Relaxed structures: NiPt on amorphous HfSiO4

The learned potential PET-MAD made the oxide and the electrode by melting and quenching. DFT then relaxed the atoms toward forces of 0.1 eV/Å.

A periodic stack of oxide and electrode (Hf19Ni47O76Pt46Si19), relaxed in r2SCAN:
207
Lattice="10.5 0 0 0 10.5 0 0 0 26.969" pbc="T T T"
O 6.509 7.381 0.224
O 6.104 2.343 0.388
Si 9.328 1.985 0.586
O 0.922 9.234 0.667
O 0.355 1.408 0.75
O 4.804 9.412 0.754
O 5.229 4.957 1.012
O 10.034 6.704 1.023
Hf 9.386 8.574 1.141
Si 6.136 8.563 1.245
Hf 4.912 1.011 1.302
O 3.27 6.778 1.31
O 7.527 9.43 1.336
O 8.063 4.944 1.581
Si 3.863 5.382 1.848
O 2.944 1.161 1.865
O 8.414 2.104 1.926
Hf 6.633 3.636 1.978
O 2.68 4.278 2.013
Si 9.19 5.914 2.146
Hf 1.208 0.08 2.249
O 4.807 2.725 2.595
O 9.776 10.004 2.597
O 6.126 0.598 2.741
O 5.893 7.931 2.727
O 8.453 7.305 2.753
O 2.237 9.071 3.063
Hf 2.99 2.708 3.21
Hf 7.997 0.325 3.343
O 10.119 5.333 3.311
O 4.39 5.599 3.368
Si 7.169 7.77 3.721
O 1.285 1.267 3.925
O 6.699 4.101 3.922
O 7.59 9.167 4.335
Si 2.323 8.505 4.583
Si 3.778 5.892 4.829
O 6.967 6.607 4.792
O 0.993 7.612 4.873
O 8.627 1.158 5.026
O 2.393 5.046 4.993
Hf 0.512 5.718 4.993
O 3.553 7.494 4.97
O 3.316 2 5.112
Si 6.454 5.112 5.137
Si 2.129 0.944 5.342
O 9.985 3.634 5.526
O 2.484 9.861 5.487
O 4.956 5.275 5.771
O 7.401 4.604 6.376
Hf 9.657 1.693 6.544
Si 9.031 4.5 6.533
O 1.103 1.218 6.586
O 9.773 5.911 6.572
O 8.997 3.351 7.711
Ni 1.259 0.11 8.407
Ni 7.043 3.758 8.426
Pt 9.198 0.039 8.638
Pt 6.522 0.25 8.761
Pt 3.917 10.226 8.938
Pt 6.867 8.265 9.225
Pt 4.974 4.919 9.259
Pt 4.339 7.565 9.301
Pt 5.045 2.253 9.528
Ni 9.536 3.909 9.455
Pt 1.69 8.405 9.568
Pt 2.428 1.798 9.848
Pt 7.655 5.808 9.884
Ni 10.431 1.728 10.008
Pt 9.429 8.085 10.031
Pt 7.862 2.084 10.102
Pt 2.457 5.915 10.315
Ni 10.412 5.872 10.412
Ni 0.2 10.037 10.946
Ni 7.958 10.046 10.898
Pt 1.05 3.717 11.05
Ni 3.674 3.802 11.097
Ni 2.651 10.121 11.145
Ni 6.295 3.852 11.224
Pt 5.347 9.737 11.187
Ni 5.362 6.174 11.275
Ni 3.43 7.9 11.617
Pt 8.846 4.201 11.753
Pt 7.288 7.799 11.793
Ni 6.655 1.29 12.109
Pt 4.106 1.491 12.079
Pt 0.957 7.727 12.085
Ni 1.358 1.428 12.228
Pt 9.307 1.154 12.306
Ni 9.261 6.59 12.453
Pt 3.459 5.64 12.915
Ni 0.805 5.379 12.973
Ni 6.941 5.497 13.005
Ni 9.301 9.144 13.023
Ni 4.971 3.647 13.298
Ni 3.818 9.668 13.293
Ni 1.272 9.819 13.326
Ni 10.347 3.187 13.377
Pt 5.188 7.593 13.438
Pt 2.418 3.341 13.538
Pt 6.772 9.743 13.641
Pt 7.427 3.084 13.708
Ni 5.524 1.404 14.185
Ni 3.043 1.107 14.278
Ni 9.072 5.126 14.291
Ni 7.791 7.412 14.328
Ni 2.569 7.488 14.335
Ni 8.399 0.837 14.575
Pt 10.491 7.232 14.606
Pt 0.451 1.264 14.802
Ni 5.268 5.565 14.755
Ni 0.834 4.306 15.238
Ni 4.945 9.22 15.391
Ni 9.915 9.588 15.446
Ni 9.231 3.059 15.539
Pt 2.367 9.649 15.557
Ni 4.943 3.34 15.72
Pt 3.11 5.069 15.797
Pt 7.199 4.68 15.99
Ni 6.95 1.98 16.117
Ni 7.341 9.871 16.199
Pt 2.347 2.463 16.252
Pt 4.573 0.918 16.425
Pt 6.22 7.282 16.364
Pt 8.723 7.728 16.71
Ni 9.183 1.035 16.782
Pt 9.819 5.324 16.846
Pt 3.536 7.477 16.841
Pt 0.867 7.987 17.043
Ni 0.914 0.371 17.234
Ni 8.413 3.182 17.787
Ni 0.689 3.443 17.843
Ni 4.97 5.57 17.753
Ni 1.704 5.685 17.756
Pt 5.516 9.367 17.919
Pt 5.918 3.223 18.046
Ni 7.726 5.734 18.252
Pt 2.881 9.691 18.271
Pt 3.271 3.811 18.449
Pt 9.482 9.584 18.415
Pt 7.322 0.842 18.546
Ni 2 1.653 18.84
Ni 9.937 6.908 18.946
Pt 4.492 1.223 18.971
Pt 9.94 1.645 19.128
O 6.147 6.126 19.219
Ni 1.947 7.577 19.295
Pt 9.558 4.387 19.518
Ni 1.013 10.11 19.786
O 5.836 8.71 20.057
Si 6.02 7.14 20.458
O 1.948 6.267 20.754
Hf 3.691 4.964 20.936
O 5.122 3.628 21.025
Hf 6.332 10.487 20.972
O 4.46 0.553 21.236
O 7.461 7.14 21.238
O 4.769 6.57 21.312
O 10.022 6.97 21.299
O 9.129 9.422 21.471
O 1.825 10.266 21.639
O 7.157 1.848 21.679
Si 0.778 6.047 21.842
Si 8.76 7.869 21.784
Hf 8.928 3.249 21.907
O 0.254 4.498 21.997
Si 3.118 0.683 22.135
Si 6.128 3.104 22.153
O 10.375 1.826 22.3
O 2.593 2.191 22.261
O 7.29 4.217 22.407
O 6.622 9.386 22.633
Hf 10.498 10.373 22.594
O 2.826 4.739 22.77
O 1.093 6.597 23.341
O 5.248 2.698 23.423
Hf 1.257 3.173 23.369
O 8.658 7.914 23.454
O 3.577 0.152 23.617
Si 7.101 8.529 23.908
O 9.416 3.484 23.983
O 0.683 9.216 24.128
O 9.386 0.389 24.299
O 6.368 7.181 24.309
Hf 2.772 5.662 24.618
O 1.528 1.391 24.724
O 7.152 1.729 24.885
Hf 10.356 7.301 24.881
Si 3.024 0.707 25.024
O 1.625 4.194 25.03
O 7.225 9.579 25.14
Si 8.037 0.484 25.191
Hf 5.582 2.886 25.348
Si 8.783 4.193 25.319
O 4.477 4.667 25.251
O 9.332 5.71 25.332
O 7.127 4.408 25.497
O 4.049 7.16 25.647
Hf 0.387 10.358 25.838
O 4.092 1.546 25.895
Hf 5.837 6.113 25.874
O 1.571 7.02 25.858
O 2.528 9.992 25.98
O 9.572 8.71 26.09
O 8.831 0.657 26.648
O 9.256 3.278 26.597
Hf 2.892 8.121 26.94

A periodic stack of oxide and electrode (Hf19Ni47O76Pt46Si19), relaxed in r2SCAN:
207
Lattice="10.5 0 0 0 10.5 0 0 0 27.0149" pbc="T T T"
O 5.3 0.572 0.222
O 1.538 4.154 0.194
O 9.013 0.738 0.316
O 2.694 10.138 0.284
O 1.89 7.232 0.403
O 3.995 5.013 0.46
O 3.527 2.379 0.778
O 7.712 8.504 0.789
Hf 5.928 9.206 0.805
Si 2.918 3.921 0.952
Hf 1.349 9.06 1.147
O 10.046 2.831 1.534
Hf 8.761 7.02 1.487
Si 9.789 1.25 1.634
O 6.13 3.555 1.76
Hf 5.239 1.867 1.876
O 0.61 0.392 2.019
O 9.739 5.195 1.951
O 7.117 6.057 2.084
O 6.585 0.333 2.362
O 4.948 8.602 2.417
O 10.203 8.161 2.515
O 2.811 4.046 2.555
Si 6.621 4.716 2.818
O 8.937 1.183 3.032
O 2.568 9.579 3.08
Si 7.695 0.228 3.541
Hf 9.758 3.846 3.458
O 7.835 3.994 3.606
Si 3.958 8.845 3.611
O 4.578 1.825 3.723
O 8.136 9.176 3.723
O 5.416 5.039 3.872
O 1.204 2.515 4.009
Si 2.116 3.916 3.983
Si 9.629 8.575 4.015
Hf 1.41 0.443 4.088
O 0.963 5.055 4.125
O 3.488 7.507 4.386
O 10.481 9.784 4.644
O 4.635 9.79 4.777
O 7.239 0.883 4.926
O 9.552 7.239 4.894
O 3.244 4.021 5.115
Si 4.764 4.634 5.296
Hf 5.527 1.624 5.44
O 9.681 4.125 5.556
O 2.372 0.017 5.742
O 5.632 3.486 6.01
Hf 0.037 5.9 5.962
Si 3.435 7.098 5.961
O 4.552 5.96 6.215
Si 3.799 9.945 6.218
O 1.919 6.662 6.257
O 4.642 0.611 6.913
O 3.881 8.431 6.852
Ni 9.77 3.532 7.396
Pt 9.769 9.64 8.048
Pt 0.787 1.464 8.134
Pt 8.516 1.517 8.207
Pt 0.885 7.347 8.259
Ni 1.177 4.759 8.45
Pt 9.225 5.789 8.48
Ni 5.397 8.139 8.682
Ni 7.97 8.026 8.773
Ni 6.117 2.176 9.161
Pt 2.703 2.993 9.168
Pt 1.802 9.686 9.2
Pt 6.856 10.227 9.222
Pt 6.71 5.958 9.302
Ni 7.924 3.798 9.394
Pt 4.177 0.597 9.546
Pt 3.001 6.256 9.46
Pt 10.37 3.221 9.921
Pt 4.785 4.381 9.943
Ni 10.192 0.4 10.126
Pt 10.067 8.224 10.281
Ni 0.28 5.646 10.515
Pt 3.846 8.653 10.537
Ni 8.246 1.66 10.605
Ni 1.91 1.244 10.774
Pt 6.521 8.114 10.953
Ni 8.476 6.442 11.08
Ni 2.474 4.496 11.219
Ni 4.05 2.344 11.27
Ni 1.873 7.453 11.338
Ni 5.982 0.284 11.5
Pt 6.42 3.031 11.505
Ni 8.76 4.026 11.707
Ni 4.304 6.505 11.763
Pt 8.48 9.947 11.771
Ni 6.461 5.525 11.89
Pt 0.823 9.666 12.217
Pt 10.344 1.813 12.278
Pt 3.506 0.121 12.439
Ni 0.489 4.473 12.648
Pt 10.332 6.973 12.721
Ni 7.923 1.821 13.059
Pt 2.249 2.585 13.055
Pt 4.421 4.203 13.136
Pt 5.121 8.495 13.188
Ni 5.257 1.755 13.377
Pt 2.386 5.937 13.394
Ni 8.341 5.624 13.493
Pt 7.912 8.022 13.509
Ni 2.611 8.403 13.567
Ni 9.602 0.011 13.942
Ni 6.785 3.789 13.941
Pt 6.935 10.402 14.149
Ni 1.875 0.09 14.328
Pt 9.298 3.537 14.257
Pt 5.963 6.146 14.366
Ni 0.397 8.524 14.555
Ni 0.53 1.884 14.819
Ni 1.49 4.074 15.032
Ni 10.289 5.866 15
Ni 3.687 2.587 15.1
Pt 4.4 10.382 15.108
Ni 4.016 7.466 15.252
Ni 6.334 2.002 15.43
Ni 3.785 5.032 15.488
Ni 8.671 1.496 15.64
Ni 6.153 8.406 15.687
Ni 8.585 9.317 15.741
Ni 1.895 6.585 15.808
Pt 8.097 6.79 15.968
Ni 0.206 10.394 16.189
Pt 2.323 8.954 16.363
Pt 6.043 4.348 16.452
Pt 2.361 1.07 16.658
Pt 8.732 4.258 16.756
Pt 10.41 7.881 16.923
Pt 6.545 0.016 17.025
Pt 0.109 2.406 17.177
Ni 2.568 3.429 17.182
Pt 4.739 2.053 17.329
Pt 0.646 5.076 17.294
Ni 6.129 6.709 17.5
Ni 7.357 2.376 17.654
Ni 4.094 7.848 17.652
Ni 4.158 10.167 17.728
Pt 8.982 0.352 17.876
Pt 3.139 5.674 17.88
Ni 8.077 8.467 17.91
Ni 9.049 6.311 18.371
Ni 4.624 3.937 18.84
Pt 7.066 4.734 18.807
Pt 5.891 8.819 18.974
Pt 4.967 6.399 19.629
O 0.313 1.062 20.077
O 1.153 8.917 20.241
O 10.326 3.734 20.431
O 9.968 6.375 20.547
O 4.76 2.997 20.613
O 7.87 4.715 20.837
Si 0.548 10.223 20.946
Si 0.499 2.398 21.034
O 2.126 2.615 21.095
Si 9.446 4.928 21.102
Hf 5.983 4.385 21.524
O 9.659 9.445 21.502
Si 3.639 2.34 21.589
Hf 0.608 7.636 21.689
O 3.915 0.782 21.876
O 4.851 5.897 21.998
O 2.589 8.195 22.238
O 1.382 0.043 22.347
O 10.223 1.945 22.387
O 1.526 5.926 22.613
O 9.662 4.937 22.716
O 4.004 3.222 22.946
Hf 3.311 9.906 23.13
O 7.136 0.092 23.159
Hf 3.442 6.642 23.155
Hf 8.732 9.382 23.236
O 6.811 4.096 23.299
O 7.493 7.84 23.403
O 1.306 3.489 23.496
Si 0.576 4.887 23.511
O 10.335 8.004 23.634
O 4.773 8.244 23.681
Hf 0.833 1.604 24.037
Si 6.225 7.894 24.406
O 4.828 0.466 24.529
Si 3.729 3.541 24.534
O 2.264 0.133 24.649
O 9.594 0.177 24.613
Si 6.438 0.266 24.593
O 3.499 5.158 24.649
O 2.429 7.441 24.873
O 0.34 5.38 25.031
O 6.074 6.438 25.129
O 2.662 2.5 25.18
Hf 6.641 4.481 25.166
O 6.61 9.259 25.337
O 7.377 1.34 25.421
O 5.084 3.254 25.399
Hf 0.497 7.461 25.54
O 10.106 2.368 25.584
Si 8.974 1.189 25.768
Hf 3.571 0.935 26.181
O 8.191 4.118 26.26
Hf 3.513 6.625 26.449
O 0.138 9.038 26.65
O 9.61 6.485 26.795
O 4.734 8.043 26.785
Hf 10.055 4.414 26.985

A periodic stack of oxide and electrode (Hf19Ni47O76Pt46Si19), relaxed in r2SCAN:
207
Lattice="10.5 0 0 0 10.5 0 0 0 26.9183" pbc="T T T"
O 5.562 9.296 0.175
Hf 1.27 2.082 0.264
O 9.844 1.915 0.578
O 3.325 5.292 0.668
Hf 10.083 6.379 0.657
O 1.119 7.683 0.84
Si 2.089 8.964 0.821
O 8.022 9.68 1.062
O 1.25 10.251 1.486
O 5.325 7.026 1.618
Si 5.031 8.614 1.563
O 8.668 7.119 1.67
O 3.441 8.839 1.728
O 2.277 2.32 1.958
O 0.1 5.044 2.028
O 7.731 2.925 2.106
O 4.945 3.362 2.064
Hf 4.237 5.585 2.321
Si 3.615 2.525 2.747
Hf 8.124 8.644 2.814
O 5.939 9.246 2.758
Si 6.385 3.422 2.867
Si 0.624 10.214 3.047
O 9.999 9.086 3.204
O 4.261 1.197 3.327
O 6.323 5.016 3.267
O 10.421 1.133 3.384
Si 10.373 5.092 3.609
O 3.06 6.528 3.552
O 3.299 3.771 3.791
Hf 8.666 1.802 3.856
O 7.707 0.102 3.975
O 8.806 4.876 4.012
O 1.862 9.93 4.046
O 6.476 2.512 4.196
Hf 5.616 0.153 4.284
O 0.639 3.813 4.271
O 0.496 6.431 4.289
O 7.497 7.231 4.267
Si 7.424 5.66 4.426
Si 2.038 6.571 4.806
O 4.339 9.303 4.905
Si 2.113 3.773 4.967
Si 2.774 9.384 5.261
O 8.58 2.325 5.732
O 2.322 5.218 5.707
O 2.228 7.903 5.682
O 2.241 2.43 5.795
O 6.912 4.934 5.805
O 5.533 1.046 6.151
Hf 6.641 2.849 6.419
O 4.659 3.378 6.501
O 2.686 10.386 6.542
Hf 3.659 1.647 7.011
Pt 10.161 2.262 7.337
Ni 6.224 5.629 7.529
Ni 4.127 4.387 8.01
Pt 0.057 4.965 7.955
Pt 0.823 10.255 7.987
Pt 1.849 3.16 8.587
Pt 7.845 1.294 8.665
Ni 4.75 9.506 8.657
Pt 0.016 7.52 8.8
Pt 2.603 8.325 8.816
Pt 6.356 7.67 8.922
Pt 8.28 5.849 9.025
Pt 6.36 3.62 9.105
Ni 8.971 3.372 9.182
Ni 9.194 9.696 9.183
Ni 4.199 6.475 9.33
Pt 4.938 1.379 9.523
Ni 1.898 5.875 9.518
Ni 2.373 1.036 9.733
Ni 10.412 1.34 9.686
Pt 6.787 9.983 10.244
Pt 3.701 4.088 10.434
Ni 6.056 5.691 10.479
Pt 10.314 4.909 10.639
Pt 0.933 9.603 10.582
Ni 3.78 9.887 10.713
Pt 8.371 7.824 10.792
Ni 7.075 1.956 10.977
Ni 1.437 3.031 11.034
Ni 7.893 4.285 11.155
Ni 5.431 7.983 11.299
Ni 0.281 7.26 11.377
Pt 2.883 7.643 11.358
Ni 9.183 10.137 11.686
Pt 9.451 2.284 11.779
Pt 3.598 1.779 11.91
Ni 5.643 3.674 11.986
Ni 4.356 5.764 12.226
Ni 5.477 0.134 12.282
Ni 1.127 0.967 12.278
Pt 1.852 5.398 12.324
Pt 7.144 6.139 12.71
Ni 7.174 8.931 12.7
Ni 7.624 0.937 13.036
Ni 9.587 5.112 12.958
Ni 9.194 7.514 13.158
Pt 0.606 9.169 13.195
Pt 3.374 9.66 13.303
Pt 0.756 3.268 13.468
Pt 7.706 3.461 13.578
Ni 3.41 3.813 13.557
Pt 5.115 7.492 13.834
Ni 2.324 7.416 13.921
Pt 5.392 2.083 14.077
Ni 5.563 4.763 14.225
Ni 8.861 9.766 14.192
Pt 2.665 1.492 14.467
Ni 0.827 5.65 14.627
Pt 6.083 9.986 14.732
Pt 10.487 1.053 14.788
Ni 7.447 7.865 14.925
Pt 8.421 5.531 15.208
Pt 3.541 5.715 15.415
Pt 10.163 7.732 15.427
Ni 1.787 9.605 15.363
Pt 7.842 1.504 15.481
Ni 9.623 3.334 15.63
Ni 3.977 8.565 15.676
Pt 1.702 3.671 15.909
Ni 4.165 3.183 15.98
Ni 6.047 6.32 16.036
Ni 6.697 3.797 16.112
Pt 4.318 0.634 16.441
Ni 1.893 7.388 16.469
Pt 8.378 9.489 16.671
Ni 1.522 1.12 16.852
Ni 10.459 5.62 16.892
Ni 5.976 8.661 17.02
Ni 8.454 7.089 17.182
Ni 9.674 1.032 17.289
Pt 0.406 9.379 17.429
Ni 6.689 0.527 17.488
Ni 4.895 4.87 17.561
Ni 4.109 7.167 17.611
Pt 2.973 9.368 17.771
Pt 2.355 5.371 17.899
Pt 7.975 2.701 17.982
Pt 0.091 3.254 17.993
Pt 5.37 2.484 18.07
Pt 2.81 2.74 18.168
Pt 6.422 6.582 18.465
Pt 8.659 5.095 18.658
Ni 6.381 4.235 19.453
O 2.215 5.623 19.906
O 0.598 7.984 20.243
O 6.304 9.682 20.616
O 3.596 0.09 20.7
Si 1.139 6.531 20.661
O 9.008 9.542 20.798
O 0.001 5.439 21.113
O 7.664 7.299 21.098
O 0.973 10.436 21.123
O 2.157 2.412 21.164
O 6.618 4.52 21.326
Hf 8.406 5.438 21.314
Si 7.6 8.902 21.275
Si 0.012 9.138 21.284
Si 4.806 9.661 21.328
Si 2.308 0.809 21.422
O 4.401 8.113 21.481
Hf 1.821 4.229 22.107
O 1.946 6.594 22.113
O 3.723 4.839 22.252
O 8.931 3.83 22.636
O 10.441 8.422 22.739
O 4.989 10.342 22.794
O 8.418 1.048 22.897
Hf 5.462 4.157 22.938
O 7.367 9.1 22.914
Hf 3.89 6.983 23.042
O 2.491 0.71 23.101
O 0.272 2.147 23.16
O 6.258 2.445 23.313
Si 9.157 2.374 23.311
O 8.315 6.149 23.536
O 0.629 5.12 23.612
O 5.686 6.058 23.555
O 2.537 8.54 23.606
Hf 6.644 0.58 23.737
O 2.415 3.24 23.882
Hf 1.012 7.204 23.949
Si 1.634 1.822 23.98
Hf 6.938 7.556 24.133
O 4.999 8.316 24.396
Hf 9.445 4.927 24.625
Hf 3.652 9.812 24.649
O 2.786 6.215 24.67
O 8.898 2.848 24.894
O 4.792 3.884 24.971
O 4.824 1.01 25.055
O 1.467 1.136 25.399
O 7.346 0.023 25.513
O 10.293 6.658 25.478
Si 4.915 2.453 25.832
Hf 2.905 4.54 25.813
O 7.511 7.962 25.93
O 1.091 3.877 26.323
O 2.625 9.348 26.264
O 6.333 2.528 26.602
O 3.487 2.611 26.596
O 8.806 4.797 26.628
Si 7.166 9.399 26.665
Hf 8.285 2.895 26.912

A periodic stack of oxide and electrode (Hf19Ni47O76Pt46Si19), relaxed in r2SCAN:
207
Lattice="10.5 0 0 0 10.5 0 0 0 26.5889" pbc="T T T"
O 8.698 2.292 0.042
O 3.25 3.692 0.003
Hf 3.062 5.562 0.026
O 8.934 6.761 0.317
Si 10.23 2.006 0.422
O 2.834 0.02 0.516
O 5.988 2.737 0.54
O 10.344 0.388 0.622
Hf 4.18 1.943 0.637
Si 7.514 2.913 0.96
O 1.083 5.195 1.016
O 7.876 4.444 1.165
Hf 0.136 6.933 1.166
O 6.352 7.849 1.219
O 9.111 8.878 1.577
O 1.095 8.921 1.82
O 0.09 2.633 1.899
Si 2.628 9.642 1.871
Si 10.249 9.942 1.934
O 5.248 0.649 1.983
Hf 7.718 6.217 1.97
O 3.288 5.579 2.1
O 3.749 8.529 2.066
O 3.024 2.359 2.194
O 7.682 1.965 2.393
Hf 1.911 3.864 2.384
O 9.595 6.228 2.849
Si 6.288 1.262 3.035
O 2.486 0.075 3.163
O 10.073 0.194 3.323
Hf 5.319 8.514 3.28
O 6.748 5.164 3.375
O 7.305 7.724 3.576
Si 3.262 5.943 3.707
Hf 9.695 2.277 3.804
O 6.782 10.345 3.794
O 0.554 3.925 3.964
O 1.754 6.622 3.962
O 4.516 6.882 4.081
O 5.785 2.28 4.151
O 3.025 4.408 4.247
Si 3.043 0.056 4.679
O 8.541 3.658 4.657
Hf 0.083 5.919 4.711
O 4.362 9.593 4.718
Si 7.336 4.72 4.772
Si 8.155 7.718 4.96
O 9.758 8.077 5.012
O 3.321 1.549 5.249
O 0.488 1.678 5.222
O 8.61 0.762 5.406
O 8.195 6.108 5.402
Si 7.212 10.443 5.407
O 1.871 9.772 5.5
Hf 10.44 10.15 5.725
O 7.412 8.871 5.843
Hf 1.863 3.187 5.852
O 6.202 4.324 5.86
Hf 5.138 2.507 6.06
O 6.019 0.591 6.238
O 0.823 4.928 6.259
O 3.605 3.585 6.738
Ni 4.68 9.604 6.814
Ni 6.677 5.408 7.436
Ni 9.418 1.828 7.507
Pt 2.19 9.091 7.643
Ni 0.636 5.249 8.099
Pt 1.289 1.826 8.277
Pt 7.711 3.358 8.348
Pt 10.209 10.071 8.291
Ni 3.615 0.47 8.447
Ni 4.266 7.748 8.438
Ni 3.437 3.017 8.588
Ni 0.077 7.556 8.578
Pt 5.634 1.86 8.945
Pt 8.707 5.848 8.867
Pt 5.897 9.607 8.953
Ni 6.364 6.921 9.212
Ni 9.976 3.421 9.312
Pt 8.282 8.538 9.323
Pt 8.025 0.818 9.402
Pt 5.404 4.574 9.398
Pt 2.864 5.346 9.355
Pt 2.26 7.869 9.914
Ni 1.808 10.36 10.039
Pt 0.454 5.856 10.506
Pt 1.696 3.27 10.581
Ni 7.9 4.183 10.635
Ni 4.399 6.816 10.678
Ni 4.163 9.39 10.711
Pt 10.356 1.222 10.761
Pt 3.729 1.466 10.781
Pt 10.429 8.713 10.977
Ni 6.354 8.239 11.197
Ni 6.029 0.39 11.272
Ni 5.81 2.99 11.446
Ni 6.209 5.672 11.496
Pt 8.496 6.733 11.49
Ni 3.837 4.44 11.583
Ni 8.252 10.003 11.59
Ni 9.995 3.68 11.728
Pt 8.07 2.002 12.004
Ni 2.244 9.242 12.108
Ni 1.781 1.303 12.405
Pt 2.437 6.404 12.371
Ni 4.381 8.002 12.772
Ni 10.398 10.326 12.899
Ni 4.114 0.007 12.962
Ni 10.407 5.737 12.991
Pt 8.141 4.557 13.15
Pt 3.87 2.478 13.262
Pt 1.562 3.811 13.265
Ni 8.77 8.474 13.295
Pt 6.397 9.348 13.441
Ni 6.143 1.438 13.502
Ni 6.78 6.828 13.493
Ni 10.123 2.065 13.62
Pt 5.492 4.511 13.563
Pt 0.683 8.051 13.581
Ni 8.309 0.401 14.002
Ni 1.916 10.31 14.211
Pt 4.103 6.426 14.752
Ni 9.153 6.62 14.825
Ni 8.014 2.59 14.859
Pt 9.977 4.139 15.131
Pt 1.478 5.97 15.057
Pt 3.987 9.123 15.067
Ni 10.262 0.205 15.298
Ni 1.381 2.03 15.288
Ni 3.703 1.093 15.366
Pt 3.24 3.848 15.47
Ni 8.248 9.014 15.533
Ni 6.086 0.094 15.575
Pt 5.65 2.749 15.593
Pt 7.149 5.17 15.585
Ni 6.194 7.714 15.583
Pt 0.128 8.316 16.137
Ni 1.928 10.09 16.543
Pt 8.221 0.847 16.776
Pt 2.537 7.743 16.885
Pt 8.505 7.055 17.223
Pt 0.92 3.589 17.301
Ni 0.44 6.081 17.33
Ni 7.31 3.027 17.415
Ni 9.075 4.575 17.415
Pt 0.277 1.093 17.534
Pt 2.876 5.325 17.604
Pt 4.929 7.14 17.596
Pt 6.717 9.125 17.593
Ni 4.136 9.591 17.58
Pt 2.946 1.56 17.661
Pt 5.628 1.083 17.77
Pt 4.765 3.575 17.938
Ni 9.374 9.399 17.934
Pt 6.723 5.337 18.135
O 10.022 8.507 19.744
O 6.196 1.34 20.277
O 4.406 3.304 20.302
O 7.812 9.803 20.312
O 0.036 5.915 20.925
Si 9.24 9.436 20.885
Si 5.731 2.716 21.018
Si 0.142 7.482 20.953
O 1.278 3.303 21.051
O 5.305 9.455 21.102
Si 6.558 10.49 21.089
O 6.948 3.726 21.313
O 10.152 0.061 21.548
O 1.429 8.269 21.468
O 2.673 0.787 21.612
Hf 3.004 2.741 21.723
O 9.312 8.101 21.936
O 2.755 5.131 22.147
Hf 0.715 4.613 22.368
O 4.096 7.42 22.418
Hf 1.394 10.094 22.368
O 5.116 2.354 22.525
Si 5.184 8.611 22.492
O 7.056 0.316 22.582
O 6.638 7.976 22.752
Si 3.787 5.96 23.047
Hf 6.794 4.178 23.239
O 10.325 3.137 23.502
O 5.124 5.199 23.458
O 8.241 5.464 23.499
Hf 8.269 7.385 23.631
O 4.688 9.722 23.611
O 2.301 3.128 23.653
O 0.457 6.422 23.68
O 1.353 0.728 24.116
O 1.95 8.746 24.071
Hf 6.146 0.993 24.232
Si 1.012 2.345 24.279
O 7.005 2.709 24.463
O 2.953 6.268 24.488
Si 1.548 7.22 24.516
O 9.26 8.633 24.856
Hf 3.319 9.917 25.152
O 4.331 1.147 25.301
O 6.854 7.589 25.36
O 7.048 10.437 25.672
O 0.77 2.498 25.9
O 4.364 8.476 25.979
O 1.456 7.237 26.149
Hf 8.094 8.938 26.337
Si 5.564 7.475 26.366
O 4.997 5.998 26.527
